Tl2CaF4 (I4/mmm)

Tl2CaF4 was derived from Tl2ZnF4 (I4/mmm; itself a constructed crystal) by replacing Zn by Ca.

The geometry is from r2SCAN (our DFT code, 500 eV cutoff) under symmetry constraints. Values from the hybrid HSE06 (VASP), PBEsol (our DFT code) and the machine-learned potential PET-MAD-S 1.6 follow a separate relaxation.

Computing times, on virtual CPUs of a shared AMD EPYC server
Method | k-points | One run
r2SCAN (our DFT code) | 7×7×7 | 42 s on 1 CPU
PBEsol (our DFT code) | 7×7×7 | 28 s on 1 CPU
HSEsol (our DFT code) | 4×4×4 | 48 s on 1 CPU
HSE06 (VASP) | 4×4×4 | not given
PET-MAD-S 1.6 | n/a | under 1 s on 1 CPU
One run is the wall time to compute the 7-atom cell from scratch, at fixed geometry with those k-points, plus any analysis of its bands, orbitals and charges, which differs between methods. Semilocal runs correct the energies, forces and stresses of HSEsol (our DFT code) and HSE06 (VASP) for a coarse k-mesh, and a single run's time leaves them out.

A machine-learned potential finds that this structure, once disturbed, distorts and gains at least 9 meV per atom. Spin-orbit coupling is left out of the properties listed below, though the crystal holds Tl. The HSE06 k-mesh is coarse, which can put its gap about 0.05 eV off.

The crystal is tetragonal (I4/mmm). Its primitive cell in fractional coordinates:
a, b, c = 4.421, 4.421, 7.571 Å; α, β, γ = 106.98°, 73.02°, 90°
F 0.5 0 0
F 0 0.5 0
F 0.1634 0.8366 0.6731
F 0.8366 0.1634 0.3269
Ca 0 0 0
Tl 0.3491 0.6509 0.3019
Tl 0.6509 0.3491 0.6981

Ca has 6 F at 2.21 to 2.25 Å.

Band gap (eV): r2SCAN gives 4.30, HSE06 gives 5.12, PBEsol gives 3.78
Formation energy (eV/atom): r2SCAN gives −2.833, HSE06 gives −2.718, PBEsol gives −2.589, PET-MAD-S 1.6 gives −2.873
Volume per atom (Å³): r2SCAN gives 19.26, HSE06 gives 19.96, PBEsol gives 18.99, PET-MAD-S 1.6 gives 19.31
Harmonic-mean electron mass (m_e): r2SCAN gives 0.527, PBEsol gives 0.512
Harmonic-mean hole mass (m_e): r2SCAN gives 1.87, PBEsol gives 1.86
Long-wavelength refractive index: r2SCAN gives 1.74, PBEsol gives 1.80

In r2SCAN the gap is nearly direct; the valence edge is mainly F p and Tl s; the conduction edge is mainly Tl p.

At 0 K, r2SCAN finds it unstable, with imaginary vibration at the zone centre (down to 47i cm⁻¹).